Relaxed surfaces of BaKHg6 (Amm2)

Miller indices refer to the conventional cell with roughly a = 5.3 Å, b = 21.7 Å, c = 12.5 Å. A slab's termination, or an adsorbate's site, needn't be the most stable one. Unless it was free, the lattice is the bulk crystal's, which may come from another functional.

A (011) slab (3 Ba, 18 Hg and 3 K atoms), relaxed in r2SCAN with the first 12 atoms held:
24
Lattice="5.2871 0 0 0 12.5306 0 0 0 26.201" pbc="T T F"
Hg 2.644 1.172 11.081
Hg 0 3.064 11.122
Hg 2.644 7.457 11.491
Hg 0 9.312 11.461
Ba 2.644 4.245 13.106
Hg 2.644 10.188 13.124
Ba 0 12.5 13.057
Hg 0 6.559 13.161
Hg 2.644 7.417 14.847
Hg 0 9.287 14.788
Hg 2.644 1.125 15.045
Hg 0 3 15.047
Hg 2.644 1.235 7.947
Hg 0 3.049 7.974
K 2.644 10.462 9.429
Hg 0 0.177 9.534
K 0 6.311 9.483
Hg 2.644 4.077 9.561
Hg 2.644 3.918 16.647
Ba 2.644 10.517 16.616
Hg 0 0.16 16.678
K 0 6.189 16.822
Hg 2.644 1.113 18.285
Hg 0 2.887 18.268

A (011) slab (3 Ba, 18 Hg and 3 K atoms), relaxed in r2SCAN with the first 8 atoms held:
24
Lattice="5.2871 0 0 0 12.5306 0 0 0 25.2159" pbc="T T F"
Ba 0 12.5 11.539
Ba 2.644 4.245 11.588
Hg 0 6.559 11.643
Hg 2.644 10.188 11.606
Hg 2.644 7.417 13.329
Hg 0 9.287 13.27
Hg 2.644 1.125 13.527
Hg 0 3 13.529
K 2.644 10.52 8.013
Hg 0 0.268 8.092
Hg 2.644 3.971 8.144
K 0 6.237 8.063
Hg 2.644 1.192 9.601
Hg 0 3.021 9.625
Hg 2.644 7.5 10.021
Hg 0 9.269 9.977
Hg 0 0.201 15.11
Hg 2.644 3.888 15.166
Ba 2.644 10.52 15.178
K 0 6.122 15.276
Hg 0 2.857 16.839
Hg 2.644 1.084 16.899
Hg 2.644 7.565 17.02
Hg 0 9.301 17.098

A (001) slab (6 Ba, 36 Hg and 6 K atoms), relaxed in r2SCAN with the first 24 atoms held:
48
Lattice="5.2871 0 0 0 21.6678 0 0 0 26.4007" pbc="T T F"
Hg 2.644 9.21 10.934
Hg 2.644 12.458 10.934
Hg 2.644 2.033 11.005
Hg 2.644 19.635 11.005
Hg 2.644 5.294 11.102
Hg 2.644 16.374 11.102
Hg 0 10.834 11.865
Hg 0 3.647 11.991
Hg 0 18.02 11.991
Ba 0 0 12.109
K 0 7.284 12.205
K 0 14.384 12.205
K 2.644 10.834 14.196
Ba 2.644 3.672 14.3
Ba 2.644 17.996 14.3
Hg 2.644 0 14.408
Hg 2.644 7.26 14.517
Hg 2.644 14.407 14.517
Hg 0 1.62 15.352
Hg 0 8.879 15.423
Hg 0 12.789 15.423
Hg 0 20.048 15.352
Hg 0 5.645 15.51
Hg 0 16.022 15.51
K 2.644 0 7.887
Hg 2.644 10.834 8.067
Ba 2.644 7.185 8.158
Ba 2.644 14.482 8.158
Hg 2.644 3.614 8.26
Hg 2.644 18.054 8.26
Hg 0 9.287 8.914
Hg 0 12.381 8.914
Hg 0 2.027 9.105
Hg 0 19.641 9.105
Hg 0 5.188 9.18
Hg 0 16.479 9.18
Hg 2.644 1.607 17.23
Hg 2.644 20.061 17.23
Hg 2.644 5.64 17.449
Hg 2.644 8.789 17.374
Hg 2.644 12.879 17.374
Hg 2.644 16.028 17.449
Hg 0 0 18.088
Hg 0 7.224 18.294
Ba 0 10.834 18.254
Hg 0 14.444 18.294
K 0 3.578 18.544
K 0 18.09 18.544

A (031) slab (6 Ba, 36 Hg and 6 K atoms), relaxed in r2SCAN with the first 24 atoms held:
48
Lattice="5.2871 0 0 0 21.775 0 0 0 26.346" pbc="T T F"
Hg 0 1.588 10.948
Hg 0 12.736 10.924
Hg 0 15.978 10.917
Hg 0 5.635 10.966
Hg 0 8.811 11.011
Hg 0 20.037 10.991
Hg 2.644 14.363 11.862
Hg 2.644 21.705 11.858
Hg 2.644 7.221 11.997
Ba 2.644 3.603 12.076
K 2.644 18 12.077
Ba 2.644 10.801 12.181
K 0 14.506 14.165
Ba 0 21.651 14.171
K 0 7.187 14.272
Hg 0 3.495 14.38
Hg 0 18.092 14.383
Hg 0 10.869 14.495
Hg 2.644 1.87 15.315
Hg 2.644 5.127 15.31
Hg 2.644 12.56 15.343
Hg 2.644 16.501 15.336
Hg 2.644 9.205 15.402
Hg 2.644 19.682 15.385
K 0 3.595 7.839
K 0 18.043 7.942
Ba 0 10.737 8.085
Hg 0 14.329 8.112
Hg 0 7.189 8.18
Hg 0 21.74 8.245
Hg 2.644 5.607 9.031
Hg 2.644 12.765 8.976
Hg 2.644 15.917 8.953
Hg 2.644 1.609 9.083
Hg 2.644 8.732 9.053
Hg 2.644 20.11 9.122
Hg 0 5.062 17.221
Hg 0 1.898 17.252
Hg 0 9.288 17.33
Hg 0 12.476 17.265
Hg 0 16.562 17.331
Hg 0 19.646 17.38
Hg 2.644 3.486 18.084
Hg 2.644 10.877 18.154
Ba 2.644 14.505 18.193
Hg 2.644 18.107 18.22
Ba 2.644 21.692 18.252
K 2.644 7.152 18.387
